Relaxed structures from a DFT study of these cases:
- an O vacancy with added F near the interface of orthorhombic Hf0.5Zr0.5O2(100) on amorphous SiO2
- an O vacancy near the interface of orthorhombic Hf0.5Zr0.5O2(100) on amorphous SiO2

They can include metastable forms and reference structures, such as a clean host or a free molecule. Learned potentials proposed many of the starting structures, and made any amorphous part.

A periodic cell (FHf25O174Si37Zr25, charge -2, net moment 1 μB), relaxed in r2SCAN:
262
Lattice="11.3069 0 0 0.0483 11.343 0 0 0 25.8547" pbc="T T T"
O 2.892 5.979 0.103
O 9.707 7.983 0.068
O 11.211 10.223 0.082
O 6.752 1.021 0.177
O 4.954 7.612 0.206
O 7.29 8.81 0.204
O 9.327 1.865 0.25
O 4.871 4.078 0.34
O 0.381 6.802 0.294
O 2.464 10.906 0.366
Zr 9.131 4.124 0.892
Zr 2.402 1.827 0.953
Hf 1.111 4.998 0.963
Hf 3.573 9.295 1.066
Hf 5.909 2.765 1.348
Zr 4.638 5.783 1.272
Zr 11.278 8.574 1.282
Zr 6.849 10.617 1.304
Hf 8.208 7.35 1.441
Hf 10.456 0.606 1.456
O 4.24 1.591 1.753
O 10.951 3.681 1.781
O 6.594 6.152 1.762
O 8.81 10.783 1.753
O 1.893 8.433 1.863
O 0.938 1.08 2.45
O 7.676 3.333 2.394
O 2.012 3.396 2.412
O 5.259 10.099 2.385
O 9.022 5.535 2.474
O 3.128 5.595 2.595
O 9.852 7.945 2.62
O 4.201 7.899 2.663
O 11.005 10.239 2.736
O 6.473 1.029 2.756
O 7.415 8.867 2.813
O 5.236 4.074 2.931
O 0.683 6.178 2.908
O 2.998 10.71 3.019
O 9.792 1.682 3.086
Zr 4.588 0.505 3.605
Zr 0.222 2.869 3.612
Zr 7.123 5.192 3.59
Zr 2.463 7.345 3.635
Zr 9.178 9.719 3.78
Hf 3.385 4.053 3.941
Hf 7.936 1.907 4.014
Hf 10.302 6.318 4.009
Hf 5.664 8.596 3.978
Hf 1.253 10.902 3.983
O 3.404 1.946 4.374
O 10.315 4.266 4.511
O 5.811 6.537 4.481
O 1.274 8.81 4.479
O 8.18 11.265 4.531
O 0.513 1.297 5.016
O 5.124 10.351 5.022
O 7.33 3.623 5.077
O 2.789 5.817 5.105
O 9.676 8.113 5.07
O 1.641 3.579 5.22
O 6.199 1.389 5.338
O 8.501 5.914 5.266
O 3.972 8.1 5.286
O 10.732 10.406 5.293
O 7.305 9.023 5.422
O 4.495 4.078 5.66
O 0.237 6.525 5.699
O 2.479 11.076 5.723
O 9.208 2.087 5.764
Zr 4.63 6.178 6.234
Zr 2.342 1.817 6.26
Zr 9.069 4.139 6.314
Zr 0.136 8.666 6.255
Zr 6.895 10.999 6.262
Hf 8.244 7.573 6.542
Hf 10.389 0.677 6.592
Hf 3.673 9.674 6.623
Hf 5.878 3.007 6.714
Hf 1.385 5.143 6.663
F 6.181 7.474 6.949
O 6.203 5.133 7.027
O 4.16 1.698 7.137
O 1.931 8.562 7.138
O 10.929 4.035 7.194
O 8.73 10.896 7.176
O 0.85 1.172 7.585
O 9.965 7.987 7.646
O 5.457 10.234 7.597
O 3.196 5.638 7.727
O 11.102 10.252 7.83
O 7.792 3.365 7.852
O 8.635 5.833 7.859
O 6.585 1.156 7.98
O 2.005 3.4 7.956
O 4.151 8.123 8.027
O 0.751 6.263 8.356
O 7.635 8.711 8.354
O 3.097 10.874 8.387
O 9.827 1.7 8.484
O 5.22 3.589 8.653
Zr 4.775 0.716 8.933
Zr 2.488 7.436 8.918
Zr 9.294 9.816 8.881
Zr 0.182 2.893 8.95
Zr 6.901 5.12 8.95
Hf 1.263 10.863 9.142
Hf 10.184 6.443 9.174
Hf 5.758 8.728 9.204
Hf 7.965 1.929 9.376
Hf 3.405 4.015 9.405
O 5.704 6.598 9.609
O 1.239 8.809 9.68
O 10.292 4.375 9.817
O 8.337 11.285 10.036
O 0.688 1.234 10.12
O 3.512 1.945 10.057
O 9.627 8.19 10.243
O 5.24 10.487 10.17
O 2.743 5.845 10.306
O 8.433 5.996 10.437
O 10.76 10.421 10.394
O 7.309 3.709 10.489
O 6.215 1.464 10.667
O 1.606 3.574 10.663
O 3.934 8.226 10.653
O 11.319 6.569 11.015
O 7.007 8.936 10.972
O 4.671 4.321 11.117
O 9.192 2.232 11.184
O 2.287 10.829 11.178
Zr 9.068 4.309 11.515
Zr 4.482 6.425 11.476
Zr 0.144 8.696 11.45
Zr 2.186 1.544 11.557
Hf 9.972 0.422 11.693
Zr 6.745 10.951 11.672
Hf 8.253 7.584 11.835
Hf 1.25 5.308 11.866
Hf 5.926 3.049 12.133
O 6.415 6.404 12.168
O 1.811 8.219 12.345
Hf 3.354 9.48 12.335
O 10.889 4.026 12.532
O 0.259 1.499 12.638
O 8.462 11.105 12.634
O 3.024 5.834 12.874
O 9.91 8.199 12.903
O 3.468 1.015 13.037
O 8.802 5.829 13.03
O 10.99 10.355 12.979
O 5.157 10.394 13.085
O 6.096 1.269 13.174
O 1.909 3.285 13.296
O 7.471 3.813 13.275
O 4.638 7.736 13.262
Si 0.293 2.896 13.42
O 4.558 3.429 13.629
Si 6.14 7.253 13.598
O 7.323 8.301 13.568
Si 4.801 0.504 13.802
O 0.807 5.864 13.811
Si 10.346 9.297 14.032
Si 7.837 5.162 14.168
O 2.719 9.857 14.226
Si 3.175 3.514 14.408
Si 2.285 6.132 14.357
O 6.518 6.031 14.644
O 11.058 2.721 14.889
O 0.3 8.741 14.87
O 9.206 9.615 15.143
O 2.894 4.888 15.21
Si 1.876 8.932 15.22
O 2.521 7.439 15.259
O 4.768 0.651 15.44
O 2.863 2.353 15.508
O 8.718 4.976 15.515
O 0.373 0.299 15.976
Si 11.087 1.779 16.195
Si 4.104 1.814 16.382
O 9.528 7.357 16.48
O 9.532 1.584 16.599
O 5.07 3.128 16.561
Si 9.217 8.95 16.63
Si 9.426 5.767 16.744
O 1.781 9.558 16.744
O 10.825 5.018 17.083
Si 0.54 10.509 17.158
O 0.566 2.634 17.324
O 7.511 3.052 17.351
O 7.785 9.142 17.423
O 10.438 9.704 17.409
Si 6.047 3.554 17.772
O 3.673 1.385 17.895
Si 8.723 2.15 17.87
Si 11.102 3.804 18.135
O 8.644 5.554 18.129
O 6.099 5.133 18.161
O 0.765 0.034 18.506
O 8.125 0.899 18.683
O 9.755 3.078 18.72
Si 7.08 8.897 18.889
Si 7.341 5.788 19.015
O 5.573 2.717 19.071
O 5.468 9.049 19.17
O 7.314 7.363 19.292
Si 4.251 1.831 19.361
O 0.676 4.312 19.362
O 1.303 6.886 19.677
O 7.797 9.926 19.909
Si 8.45 0.03 20.002
O 0.597 9.365 19.995
Si 0.318 10.94 19.983
O 4.697 0.511 20.151
O 10.067 11.196 20.169
O 3.294 2.652 20.397
O 7.476 5.035 20.43
Si 1.167 5.433 20.386
O 3.106 8.711 20.412
Si 1.565 8.23 20.551
Si 4.712 8.775 20.606
O 2.632 5.088 20.937
O 1.003 0.406 21.149
O 5.081 4.351 21.207
O 7.939 0.859 21.261
O 5.229 7.42 21.326
Si 3.569 3.895 21.445
Si 4.682 0.135 21.735
Si 6.585 4.593 21.705
O 0.17 5.553 21.657
O 5.094 9.916 21.695
O 1.048 7.974 22.065
O 7.217 3.228 22.263
O 3.252 0.36 22.381
Si 7.223 1.634 22.452
Si 1.686 0.623 22.589
O 5.724 1.046 22.564
O 6.519 5.752 22.83
Si 0.449 6.657 22.829
Si 5.482 7.003 22.884
O 3.374 3.653 23.032
O 1.397 2.118 23.133
O 4.095 6.65 23.604
O 10.409 6.831 23.686
O 6.173 8.207 23.725
O 1.206 10.895 23.688
O 8.084 1.355 23.787
O 1.634 6.229 23.81
Si 2.499 2.835 24.141
Si 2.847 6.944 24.641
O 3.296 1.702 24.944
O 2.704 8.475 25.116
Si 5.893 8.646 25.247
Si 7.928 1.865 25.299
Si 10.204 6.47 25.281
Si 1.137 11.06 25.288
O 1.864 3.573 25.48
O 10.715 4.827 25.498
O 7.429 3.372 25.611
O 5.218 10.071 25.623
O 0.588 1.195 25.772
O 8.645 5.907 25.752

A periodic cell (FHf25O174Si37Zr25, charge -1), relaxed in r2SCAN:
262
Lattice="11.3069 0 0 0.0483 11.343 0 0 0 25.8547" pbc="T T T"
O 11.18 10.257 0.008
O 6.728 1.048 0.156
O 2.874 5.987 0.158
O 4.939 7.628 0.219
O 9.304 1.857 0.27
O 0.345 6.76 0.301
O 7.259 8.819 0.263
O 4.867 4.083 0.398
O 2.439 10.905 0.364
Zr 9.107 4.099 0.944
Hf 1.089 4.95 0.943
Zr 2.432 1.823 0.954
Hf 3.561 9.304 1.084
Zr 11.308 8.594 1.169
Zr 4.651 5.815 1.291
Zr 6.838 10.681 1.274
Hf 10.468 0.6 1.437
Hf 5.903 2.749 1.367
Hf 8.241 7.374 1.4
O 8.8 10.714 1.736
O 4.259 1.551 1.767
O 10.916 3.644 1.802
O 6.61 6.156 1.823
O 1.87 8.419 1.875
O 0.954 1.07 2.443
O 7.696 3.279 2.423
O 2.03 3.401 2.42
O 5.337 10.05 2.393
O 9.937 7.905 2.54
O 8.91 5.584 2.559
O 4.178 7.902 2.648
O 3.23 5.574 2.67
O 11.058 10.218 2.656
O 6.479 0.992 2.758
O 0.721 6.088 2.91
O 5.295 3.999 2.991
O 7.507 8.623 2.991
O 3.03 10.677 3.002
O 9.786 1.573 3.111
Zr 0.267 2.843 3.612
Zr 7.066 5.07 3.63
Zr 2.449 7.319 3.626
Zr 4.62 0.462 3.659
Zr 9.291 9.692 3.72
Hf 3.433 4.058 4.022
Hf 10.338 6.285 3.988
Hf 5.666 8.556 3.963
Hf 1.271 10.87 3.963
Hf 7.935 1.748 4.068
O 3.515 1.97 4.429
O 5.822 6.491 4.421
O 10.361 4.236 4.487
O 1.255 8.78 4.498
O 8.078 11.023 4.546
O 0.547 1.281 5.004
O 9.569 8.073 5.038
O 5.106 10.283 5.007
O 7.299 3.528 5.055
O 2.751 5.802 5.126
O 1.691 3.554 5.22
O 8.499 5.79 5.165
O 3.94 8.05 5.228
O 10.755 10.383 5.245
O 6.229 1.248 5.411
O 9.225 2.027 5.721
O 4.652 4.205 5.709
O 0.17 6.518 5.71
O 2.503 11.104 5.673
O 6.919 8.689 5.791
Zr 2.337 1.824 6.291
Zr 9.138 4.044 6.303
Zr 4.575 6.313 6.276
Zr 0.059 8.63 6.282
Hf 8.143 7.275 6.521
Zr 6.912 10.767 6.468
Hf 10.451 0.68 6.585
Hf 3.611 9.665 6.562
Hf 5.88 2.865 6.675
Hf 1.37 5.146 6.672
O 6.438 5.976 6.955
O 10.996 3.941 7.128
O 1.927 8.512 7.109
O 8.838 11 7.098
O 4.14 1.762 7.183
O 0.874 1.169 7.611
O 9.763 8.036 7.631
O 5.204 10.355 7.582
O 7.636 3.426 7.733
O 3.146 5.682 7.707
O 8.895 5.613 7.776
O 4.335 7.989 7.831
O 11.106 10.233 7.801
O 2.013 3.436 7.954
O 6.536 1.155 8.051
O 0.721 6.314 8.325
O 7.321 9.661 8.33
O 9.788 1.816 8.438
O 5.236 3.925 8.446
O 3.011 10.822 8.37
F 7.421 7.403 8.592
Zr 6.923 5.263 8.898
Zr 2.536 7.467 8.884
Zr 9.24 9.887 8.866
Zr 4.715 0.652 8.959
Zr 0.188 2.93 8.972
Hf 10.184 6.479 9.178
Hf 1.219 10.871 9.169
Hf 5.738 8.749 9.266
Hf 7.934 1.986 9.382
Hf 3.439 4.076 9.372
O 1.214 8.791 9.649
O 5.502 6.499 9.665
O 10.329 4.407 9.835
O 3.507 1.994 9.986
O 8.348 0.056 10.101
O 0.643 1.268 10.121
O 9.578 8.241 10.21
O 5.164 10.484 10.248
O 2.684 5.868 10.275
O 7.285 3.758 10.427
O 8.432 6.003 10.42
O 10.741 10.445 10.386
O 3.882 8.255 10.543
O 6.19 1.491 10.68
O 1.599 3.59 10.662
O 7.003 8.951 10.94
O 11.278 6.605 11.022
O 4.609 4.293 11.112
O 2.273 10.879 11.143
O 9.16 2.283 11.198
Zr 0.134 8.72 11.439
Zr 2.174 1.606 11.531
Zr 9.046 4.331 11.515
Zr 4.432 6.433 11.457
Hf 9.945 0.455 11.689
Zr 6.745 10.998 11.699
Hf 8.252 7.602 11.827
Hf 1.209 5.323 11.858
Hf 5.899 3.08 12.137
O 6.383 6.43 12.141
O 1.822 8.267 12.302
Hf 3.357 9.537 12.3
O 10.865 4.048 12.542
O 0.258 1.527 12.62
O 8.447 11.137 12.666
O 2.986 5.841 12.859
O 9.896 8.231 12.888
O 3.478 1.059 12.989
O 8.778 5.867 13.021
O 10.971 10.384 12.961
O 5.157 10.434 13.094
O 6.095 1.307 13.183
O 4.613 7.795 13.187
O 1.892 3.314 13.295
O 7.445 3.861 13.255
Si 0.277 2.913 13.421
O 7.294 8.348 13.521
O 4.547 3.465 13.642
Si 6.11 7.299 13.554
Si 4.79 0.546 13.799
O 0.773 5.91 13.795
Si 10.335 9.327 14.022
Si 7.802 5.209 14.159
O 2.707 9.906 14.177
Si 2.255 6.16 14.341
Si 3.156 3.549 14.409
O 6.484 6.091 14.618
O 0.301 8.769 14.838
O 11.036 2.723 14.883
O 9.201 9.625 15.143
O 2.858 4.922 15.206
O 2.531 7.481 15.207
Si 1.879 8.969 15.177
O 4.746 0.689 15.432
O 2.846 2.386 15.507
O 8.672 5.011 15.508
O 0.36 0.305 15.969
Si 11.068 1.782 16.19
Si 4.089 1.85 16.382
O 9.529 7.368 16.468
O 9.514 1.587 16.597
O 5.051 3.166 16.566
Si 9.221 8.959 16.631
Si 9.41 5.78 16.735
O 1.797 9.577 16.704
O 10.804 5.013 17.056
Si 0.552 10.511 17.142
O 0.55 2.632 17.318
O 7.5 3.078 17.337
O 7.795 9.151 17.436
O 10.455 9.702 17.402
Si 6.04 3.581 17.773
O 3.666 1.407 17.892
Si 8.705 2.168 17.862
Si 11.09 3.811 18.119
O 8.643 5.577 18.131
O 6.1 5.156 18.178
O 0.804 0.008 18.499
O 8.093 0.926 18.679
O 9.742 3.092 18.712
Si 7.084 8.912 18.901
Si 7.346 5.809 19.026
O 5.574 2.735 19.069
O 5.469 9.05 19.185
O 0.679 4.326 19.333
O 7.323 7.381 19.317
Si 4.257 1.841 19.355
O 1.294 6.898 19.687
O 7.792 9.953 19.916
Si 8.451 0.055 19.986
Si 0.322 10.95 19.971
O 4.711 0.517 20.137
O 0.578 9.374 20.056
O 10.072 11.23 20.118
O 3.304 2.652 20.405
O 7.487 5.058 20.444
Si 1.176 5.431 20.369
O 3.098 8.721 20.427
Si 1.56 8.232 20.573
Si 4.706 8.782 20.616
O 2.643 5.093 20.922
O 1.002 0.441 21.128
O 5.09 4.364 21.206
O 7.971 0.884 21.261
Si 3.58 3.903 21.437
O 5.21 7.43 21.354
Si 4.694 0.148 21.72
Si 6.59 4.611 21.71
O 0.192 5.517 21.656
O 5.091 9.925 21.703
O 1.066 7.939 22.093
O 7.223 3.248 22.277
O 3.264 0.39 22.367
Si 7.234 1.652 22.438
Si 1.696 0.647 22.558
O 5.739 1.055 22.552
Si 0.46 6.613 22.829
O 6.507 5.758 22.851
Si 5.471 7.009 22.904
O 3.391 3.666 23.032
O 1.409 2.133 23.132
O 4.09 6.666 23.65
O 10.404 6.757 23.674
O 1.222 10.919 23.663
O 8.088 1.373 23.785
O 1.625 6.198 23.848
O 6.179 8.208 23.753
Si 2.518 2.838 24.13
Si 2.829 6.935 24.673
O 3.312 1.709 24.948
O 2.655 8.464 25.16
Si 7.923 1.886 25.285
Si 10.192 6.425 25.266
Si 5.878 8.66 25.261
Si 1.134 11.094 25.254
O 1.879 3.572 25.475
O 10.686 4.777 25.512
O 7.433 3.389 25.63
O 5.207 10.088 25.628
O 0.593 1.219 25.774
O 8.643 5.881 25.801
O 9.685 7.972 25.848

A periodic cell (FHf25O174Si37Zr25, charge +1), relaxed in r2SCAN:
262
Lattice="11.3069 0 0 0.0483 11.343 0 0 0 25.8547" pbc="T T T"
O 11.16 10.293 0.007
O 6.71 1.084 0.136
O 2.842 6.026 0.169
O 4.919 7.659 0.198
O 7.236 8.843 0.24
O 9.284 1.903 0.276
O 0.298 6.784 0.311
O 2.425 10.932 0.348
O 4.85 4.132 0.392
Zr 2.417 1.857 0.918
Zr 9.084 4.127 0.938
Hf 1.056 4.969 0.89
Hf 3.534 9.302 1.007
Zr 11.262 8.625 1.154
Zr 6.81 10.704 1.235
Hf 5.894 2.793 1.332
Zr 4.62 5.859 1.281
Hf 10.454 0.63 1.408
Hf 8.205 7.413 1.397
O 8.781 10.753 1.717
O 4.237 1.607 1.757
O 10.897 3.7 1.809
O 6.564 6.221 1.869
O 1.832 8.465 1.851
O 0.929 1.112 2.444
O 7.669 3.334 2.406
O 2.022 3.437 2.407
O 5.301 10.104 2.375
O 9.896 7.944 2.546
O 8.86 5.63 2.606
O 4.141 7.939 2.616
O 6.463 1.031 2.714
O 3.216 5.611 2.685
O 11.03 10.257 2.656
O 0.679 6.141 2.928
O 5.282 4.034 2.996
O 7.467 8.691 2.958
O 2.993 10.738 3.02
O 9.778 1.627 3.09
Zr 4.577 0.522 3.598
Zr 0.282 2.863 3.582
Zr 2.385 7.367 3.566
Zr 7.022 5.141 3.657
Zr 9.262 9.731 3.681
Hf 5.62 8.625 3.926
Hf 7.926 1.8 3.964
Hf 3.424 4.088 4.007
Hf 10.295 6.315 4.003
Hf 1.242 10.904 3.965
O 3.486 2.004 4.44
O 10.318 4.251 4.474
O 5.787 6.571 4.491
O 1.208 8.81 4.473
O 8.052 11.092 4.488
O 0.501 1.31 5.024
O 7.303 3.543 5.025
O 9.559 8.121 5.041
O 5.055 10.362 5.018
O 2.713 5.848 5.126
O 1.691 3.581 5.211
O 3.871 8.144 5.201
O 6.173 1.317 5.323
O 8.409 5.842 5.287
O 10.705 10.403 5.256
O 9.131 1.951 5.726
O 4.693 4.301 5.697
O 0.17 6.536 5.714
O 6.921 8.836 5.661
O 2.454 11.104 5.707
Zr 9.131 3.969 6.195
Zr 4.413 6.415 6.205
Zr 2.303 1.829 6.286
Zr 0.09 8.652 6.271
Zr 6.861 10.926 6.286
Hf 8.171 7.55 6.519
Hf 10.399 0.635 6.605
Hf 5.863 2.908 6.639
Hf 3.651 9.735 6.608
Hf 1.321 5.143 6.671
O 11.03 3.821 7.076
F 6.291 6.236 7.076
O 1.936 8.58 7.123
O 8.697 10.862 7.149
O 4.143 1.75 7.166
O 0.85 1.132 7.61
O 9.903 8.008 7.631
O 7.589 3.585 7.732
O 9.471 5.399 7.691
O 3.13 5.684 7.699
O 5.397 10.304 7.652
O 4.297 8.009 7.813
O 11.048 10.251 7.825
O 6.557 1.227 7.972
O 2.012 3.409 7.968
O 8.316 6.159 8.136
O 7.492 8.68 8.263
O 9.763 1.795 8.407
O 5.175 3.938 8.405
O 0.76 6.275 8.368
O 3.073 10.844 8.383
Zr 2.509 7.472 8.885
Zr 9.226 9.76 8.88
Zr 4.766 0.698 8.968
Zr 0.175 2.909 8.965
Zr 6.723 5.078 9.167
Hf 1.226 10.862 9.151
Hf 10.243 6.461 9.302
Hf 5.712 8.781 9.273
Hf 7.969 1.925 9.372
Hf 3.369 4.072 9.391
O 1.193 8.79 9.643
O 5.71 6.699 9.651
O 10.4 4.382 9.926
O 3.564 2.014 10.033
O 8.277 11.299 9.955
O 0.659 1.259 10.119
O 2.737 5.869 10.287
O 9.591 8.206 10.265
O 5.16 10.516 10.26
O 10.723 10.429 10.376
O 7.349 3.671 10.496
O 3.895 8.264 10.518
O 6.202 1.482 10.645
O 8.476 5.945 10.56
O 1.664 3.577 10.686
O 7.022 8.97 10.937
O 4.83 4.416 10.959
O 0.05 6.613 11.064
O 2.24 10.857 11.133
O 9.208 2.214 11.168
Zr 2.2 1.569 11.549
Zr 4.452 6.495 11.464
Zr 0.172 8.729 11.481
Zr 9.091 4.293 11.609
Hf 10.03 0.432 11.714
Zr 6.762 10.973 11.691
Hf 1.252 5.299 11.9
Hf 8.258 7.588 11.88
Hf 5.929 3.057 12.147
O 6.391 6.436 12.162
O 1.878 8.269 12.295
Hf 3.374 9.582 12.344
O 0.302 1.501 12.64
O 10.905 4.022 12.593
O 8.49 11.113 12.598
O 3.049 5.821 12.855
O 9.927 8.211 12.905
O 3.501 0.94 12.976
O 11.01 10.355 12.989
O 8.791 5.846 13.096
O 5.224 10.392 13.12
O 6.114 1.289 13.165
O 4.624 7.805 13.187
O 1.915 3.286 13.312
O 7.45 3.843 13.274
Si 0.31 2.877 13.469
O 4.514 3.433 13.531
Si 6.113 7.291 13.588
O 7.303 8.334 13.557
Si 4.835 0.503 13.815
O 0.847 5.886 13.816
Si 10.373 9.289 14.06
Si 7.795 5.19 14.214
O 2.728 9.895 14.203
Si 3.183 3.518 14.414
Si 2.331 6.143 14.358
O 6.458 6.065 14.633
O 0.351 8.713 14.836
O 11.045 2.665 14.911
O 2.94 4.899 15.203
O 2.605 7.465 15.212
Si 1.917 8.939 15.209
O 9.238 9.6 15.165
O 4.793 0.672 15.435
O 2.887 2.343 15.486
O 8.64 4.979 15.565
O 0.377 0.257 15.987
Si 11.069 1.725 16.229
Si 4.125 1.829 16.392
O 5.066 3.161 16.541
O 9.537 7.336 16.466
O 9.514 1.526 16.614
Si 9.239 8.926 16.66
O 1.827 9.538 16.726
Si 9.417 5.754 16.772
O 10.805 4.965 17.05
Si 0.579 10.469 17.169
O 0.551 2.589 17.343
O 7.505 3.06 17.307
O 10.489 9.65 17.419
O 7.813 9.13 17.453
Si 6.057 3.583 17.757
O 3.69 1.389 17.89
Si 8.687 2.134 17.859
Si 11.077 3.771 18.133
O 6.132 5.157 18.156
O 8.68 5.574 18.183
O 0.893 11.308 18.516
O 8.032 0.913 18.673
O 9.725 3.053 18.711
Si 7.081 8.901 18.916
Si 7.357 5.802 19.045
O 5.575 2.749 19.054
O 5.461 9.044 19.176
O 7.316 7.372 19.337
Si 4.269 1.847 19.356
O 0.648 4.301 19.351
O 1.226 6.891 19.683
O 7.78 9.946 19.933
Si 8.429 0.054 19.978
Si 0.303 10.946 19.977
O 0.526 9.369 20.113
O 10.057 11.258 20.053
O 4.736 0.537 20.151
O 3.295 2.662 20.381
Si 1.132 5.425 20.37
O 3.064 8.701 20.374
O 7.48 5.042 20.458
Si 1.529 8.22 20.568
Si 4.669 8.769 20.589
O 2.607 5.105 20.915
O 0.968 0.457 21.127
O 5.065 4.39 21.173
O 7.979 0.891 21.26
O 5.169 7.417 21.336
Si 3.56 3.919 21.405
Si 4.683 0.138 21.724
Si 6.56 4.604 21.707
O 0.157 5.505 21.667
O 5.025 9.905 21.693
O 1.09 7.912 22.105
O 7.156 3.232 22.288
O 3.252 0.425 22.359
Si 7.222 1.637 22.435
Si 1.682 0.664 22.541
O 5.751 0.99 22.585
Si 0.435 6.606 22.827
O 6.47 5.751 22.852
Si 5.44 7.004 22.88
O 3.383 3.682 23.008
O 1.39 2.145 23.131
O 4.059 6.673 23.645
O 10.377 6.785 23.672
O 6.155 8.208 23.725
O 1.211 10.934 23.653
O 8.102 1.391 23.78
O 1.579 6.179 23.878
Si 2.507 2.863 24.098
Si 2.797 6.938 24.651
O 3.307 1.75 24.943
O 2.625 8.473 25.138
Si 5.864 8.678 25.222
Si 1.118 11.118 25.236
Si 7.913 1.917 25.265
Si 10.155 6.455 25.255
O 1.858 3.598 25.45
O 10.649 4.8 25.493
O 7.417 3.42 25.62
O 5.19 10.108 25.598
O 0.577 1.245 25.766
O 8.614 5.91 25.826
O 9.649 8.004 25.842
